Relaxed point defects in BaAl2O4 (P63)

Each is one defect in a periodic cell, named by the atoms that it adds and removes. Nearby atoms may have rearranged, and its site needn't be the most stable one. Unless it was free, the lattice is the bulk crystal's, which may come from another functional.

One interstitial Be atom (Al32Ba16BeO64, charge +2), loosely relaxed in r2SCAN:
113
Lattice="10.4577 0 0 5.2289 9.0567 0 0 0 17.5781" pbc="T T T"
Ba 7.918 4.544 0.042
Ba 10.306 8.97 0.006
O 2.429 1.883 0.094
O 7.581 0.807 0.173
O 10.493 5.702 0.166
O 9.594 1.998 1.58
Al 7.93 1.539 1.703
Al 5.37 6.094 1.704
Al 2.582 1.543 1.814
Al 10.637 6.04 1.88
O 7.269 8.947 2.046
O 6.926 2.899 2.118
O 4.51 7.572 2.12
O 4.288 1.676 2.212
O 4.552 4.603 2.19
O 12.306 6.477 2.168
O 9.69 7.463 2.244
O 7.02 6.114 2.327
Al 5.267 3.062 2.669
Al 8.016 7.506 2.672
Al 10.332 2.934 2.817
O 10.087 4.647 2.795
O 1.582 2.537 2.892
Al 13.403 7.621 2.861
O 7.806 0.377 3.116
Ba 5.657 8.895 4.29
Be 8.318 1.119 4.423
O 9.436 2.289 4.36
O 5.333 2.972 4.429
Ba 13.028 4.564 4.351
O 7.996 7.636 4.443
Ba 5.075 0.159 4.519
O 13.668 7.154 4.514
Ba 7.742 4.714 4.564
O 8.03 0.429 5.797
O 10.784 4.494 5.93
Al 10.124 2.882 6.034
Al 13.058 7.653 6.071
Al 5.064 3.183 6.159
Al 7.877 7.663 6.217
O 11.354 7.351 6.329
O 11.271 1.657 6.459
O 3.346 3.082 6.528
O 5.687 4.77 6.492
O 3.292 0.171 6.636
O 6.173 7.59 6.584
O 8.717 6.269 6.78
O 5.901 1.874 6.939
O 8.6 2.967 6.883
Al 10.439 5.939 6.899
Al 7.591 1.577 7.138
Al 2.463 1.662 7.086
Al 5.219 6.268 7.227
O 13.998 6.771 7.224
O 10.683 5.635 8.613
O 7.847 0.839 8.677
O 2.409 1.695 8.835
Ba 5.085 0.057 8.871
Ba 2.726 4.594 8.93
Ba 7.836 4.677 8.925
O 5.551 6.119 8.937
Ba 5.223 9.033 8.907
Al 7.781 1.35 10.383
Al 10.466 5.916 10.357
Al 2.506 1.534 10.596
O 6.782 2.779 10.576
O 9.371 7.273 10.559
Al 5.251 6.056 10.667
O 9.449 1.608 10.833
O 12.091 6.114 10.941
O 4.198 1.617 11.032
O 4.48 4.517 11.034
O 9.658 4.515 11.028
O 14.675 7.421 11.029
O 7.083 9.008 10.997
O 12.246 9.029 11.143
O 12.025 2.84 11.274
Al 5.251 2.973 11.414
O 6.833 6.161 11.382
Al 10.292 2.971 11.54
Al 7.914 7.54 11.502
Al 12.994 7.491 11.514
O 5.491 2.932 13.154
Ba 13.035 4.5 13.22
O 12.944 7.362 13.25
O 8.317 7.655 13.207
Ba 15.609 9.038 13.164
Ba 5.36 0.046 13.287
O 9.981 2.858 13.269
Ba 7.843 4.587 13.303
Al 5.31 2.979 14.904
Al 7.941 7.587 14.92
Al 10.335 2.922 14.991
Al 13.086 7.448 14.978
O 6.21 7.366 15.103
O 0.976 1.592 15.273
O 3.602 2.907 15.318
O 11.129 4.464 15.312
O 13.842 8.987 15.33
O 6.056 4.47 15.422
O 3.631 6.088 15.442
O 6.149 1.559 15.497
O 3.281 0.019 15.647
O 8.792 6.193 15.57
O 11.467 7.339 15.642
Al 5.347 6.019 15.809
Al 2.593 1.611 15.919
O 8.822 2.711 15.87
Al 7.788 1.3 16.046
Al 10.474 5.939 15.989
Ba 0.082 0.011 17.445
Ba 2.714 4.654 17.506
O 5.482 6.134 17.55

One interstitial Be atom (Al32Ba16BeO64), loosely relaxed in r2SCAN:
113
Lattice="10.4577 0 0 5.2289 9.0567 0 0 0 17.5781" pbc="T T T"
Ba 10.263 8.846 0.018
O 7.309 1.368 0.102
O 2.377 1.757 0.094
Ba 2.829 4.467 0.071
O 5.561 6.115 0.059
Be 6.269 2.499 0.49
Al 10.516 5.957 1.709
Al 7.836 1.333 1.821
Al 2.51 1.519 1.827
Al 5.305 6.069 1.794
O 9.525 1.604 1.949
O 6.785 2.764 2.038
O 9.537 7.353 2.125
O 14.748 7.469 2.074
O 7.105 8.963 2.075
O 9.685 4.51 2.215
O 12.161 6.072 2.246
O 4.465 4.618 2.336
O 4.152 1.599 2.424
O 6.9 6.161 2.508
O 12.038 2.798 2.578
O 12.405 8.981 2.559
Al 5.133 3.033 2.683
Al 10.306 2.968 2.731
Al 7.918 7.572 2.744
Al 13.153 7.402 2.773
O 9.866 2.826 4.422
O 5.37 3.039 4.424
Ba 5.231 9.012 4.354
Ba 5.263 0.06 4.497
Ba 2.618 4.436 4.483
Ba 7.767 4.58 4.525
O 13.392 7.146 4.479
O 8.085 7.844 4.458
Al 10.316 2.946 6.114
Al 5.243 3.013 6.174
Al 13.147 7.471 6.177
Al 7.858 7.623 6.178
O 8.562 0.025 6.408
O 0.955 1.611 6.383
O 11.099 4.492 6.427
O 6.134 7.39 6.363
O 11.426 7.383 6.547
O 3.557 2.896 6.606
O 8.761 6.187 6.642
O 6.13 1.596 6.662
O 5.967 4.504 6.705
O 3.261 0.002 6.954
O 8.789 2.844 6.969
Al 10.461 6.003 7.048
O 14.042 6.212 7.01
Al 7.797 1.409 7.148
Al 2.527 1.587 7.14
Al 5.328 6.064 7.164
Ba 10.438 0.011 8.755
O 7.71 1.032 8.845
O 2.225 1.869 8.842
O 10.546 5.932 8.804
O 5.746 6.243 8.846
Ba 7.905 4.547 8.893
Ba 13.032 4.564 8.885
Ba 10.44 8.977 8.863
Al 7.823 1.411 10.542
Al 2.509 1.56 10.545
Al 5.319 6.1 10.531
Al 10.479 6.005 10.566
O 9.537 1.631 10.816
O 4.528 4.555 10.815
O 14.713 7.451 10.847
O 7.091 9.014 10.825
O 4.241 1.652 10.854
O 6.892 2.859 10.909
O 9.503 7.398 10.944
O 9.73 4.519 11.083
O 12.13 6.156 11.104
O 7.116 0.004 11.307
O 1.639 2.817 11.409
Al 5.202 3.03 11.381
O 6.863 6.181 11.352
Al 7.867 7.609 11.513
Al 10.356 2.967 11.589
Al 13.127 7.516 11.57
O 5.146 3.081 13.129
Ba 0.037 0.001 13.158
Ba 5.22 0.091 13.194
Ba 7.763 4.473 13.221
O 7.979 7.951 13.219
O 9.911 2.782 13.276
Ba 2.729 4.53 13.269
O 13.421 7.398 13.29
Al 5.265 3.036 14.936
Al 7.867 7.629 14.92
Al 10.379 2.958 14.955
Al 13.153 7.534 15.011
O 6.324 1.641 15.064
O 11.177 4.506 15.169
O 5.994 4.605 15.243
O 0.978 1.6 15.267
O 3.566 2.898 15.349
O 8.824 6.216 15.346
O 6.165 7.445 15.286
O 11.426 7.442 15.313
O 13.844 9.047 15.563
O 3.295 -0.001 15.691
O 3.565 6.161 15.673
Al 10.53 6.009 15.772
Al 7.801 1.485 15.943
Al 2.589 1.588 15.934
O 8.889 2.851 15.881
Al 5.3 6.053 15.9
O 10.567 5.943 17.53
Ba 5.342 9.024 17.519
Ba 7.963 4.819 17.555

One interstitial Be atom (Al32Ba16BeO64, charge +1, atomic moments summing to 0.4 μB), loosely relaxed in r2SCAN:
113
Lattice="10.4577 0 0 5.2289 9.0567 0 0 0 17.5781" pbc="T T T"
Ba 10.299 8.979 0.019
O 2.427 1.859 0.062
Ba 7.92 4.537 0.087
O 7.576 0.822 0.192
O 10.49 5.68 0.158
O 9.553 2.058 1.583
Al 7.899 1.543 1.747
Al 5.366 6.101 1.678
Al 2.575 1.534 1.787
Al 10.608 6.052 1.876
O 7.215 8.958 2.037
O 6.857 2.905 2.092
O 4.516 4.603 2.067
O 12.275 6.499 2.15
O 4.488 7.56 2.096
O 4.288 1.649 2.164
O 9.639 7.467 2.199
O 6.995 6.111 2.349
Al 5.199 3.078 2.639
Al 7.976 7.524 2.688
O 1.613 2.622 2.781
Al 10.35 2.955 2.819
O 10.057 4.668 2.796
Al 13.388 7.621 2.859
O 7.829 0.353 3.114
Ba 5.55 8.881 4.339
O 9.588 2.305 4.377
O 5.039 3.102 4.396
Ba 13.037 4.54 4.365
O 7.978 7.69 4.441
Ba 5.125 0.218 4.519
Be 8.165 1.281 4.49
Ba 7.746 4.607 4.547
O 13.664 7.1 4.499
O 8.207 0.34 5.865
Al 10.184 2.874 6.048
O 10.854 4.488 5.978
Al 13.103 7.615 6.071
Al 5.056 3.179 6.156
Al 7.891 7.663 6.2
O 11.387 7.363 6.347
O 11.312 1.639 6.508
O 5.769 4.719 6.546
O 3.364 3.092 6.635
O 6.19 7.567 6.607
O 3.324 0.155 6.679
O 8.74 6.262 6.753
O 5.909 1.837 6.876
O 8.683 2.953 6.943
Al 10.462 5.948 6.896
Al 2.495 1.645 7.127
Al 7.624 1.566 7.061
Al 5.254 6.226 7.234
O 14.016 6.663 7.201
O 10.69 5.66 8.62
O 7.812 0.866 8.656
Ba 5.104 0.046 8.837
O 2.425 1.667 8.877
Ba 2.714 4.585 8.921
Ba 7.859 4.665 8.885
Ba 5.222 9.042 8.866
O 5.567 6.111 8.951
Al 7.777 1.36 10.359
Al 10.461 5.927 10.356
O 9.365 7.281 10.549
Al 2.511 1.519 10.629
O 6.783 2.787 10.583
Al 5.259 6.051 10.673
O 9.449 1.616 10.808
O 4.479 4.515 11.048
O 9.666 4.519 11.027
O 12.082 6.12 10.958
O 14.674 7.413 11.027
O 7.069 9.004 11.038
O 4.203 1.609 11.069
O 12.263 9.036 11.143
O 12.025 2.832 11.3
Al 5.255 2.973 11.424
O 6.831 6.16 11.407
Al 10.288 2.97 11.536
Al 7.918 7.536 11.505
Al 12.997 7.493 11.515
O 5.512 2.936 13.162
Ba 13.036 4.504 13.219
O 8.366 7.625 13.199
Ba 15.594 9.039 13.156
Ba 5.368 0.049 13.287
O 9.951 2.847 13.26
Ba 7.842 4.594 13.308
O 12.953 7.369 13.256
Al 5.307 2.983 14.91
Al 7.947 7.581 14.903
Al 10.326 2.916 14.979
O 6.213 7.358 15.04
Al 13.084 7.45 14.992
O 0.972 1.588 15.246
O 3.595 2.902 15.295
O 11.115 4.463 15.284
O 13.826 8.995 15.341
O 6.046 4.472 15.432
O 6.145 1.566 15.511
O 3.633 6.093 15.459
O 3.291 0.016 15.616
O 8.78 6.183 15.57
O 11.458 7.33 15.636
Al 5.358 6.036 15.803
Al 2.589 1.6 15.895
O 8.821 2.713 15.87
Al 10.463 5.931 15.986
Al 7.782 1.308 16.069
Ba 0.061 0.04 17.486
Ba 2.689 4.633 17.535
O 5.546 6.202 17.527
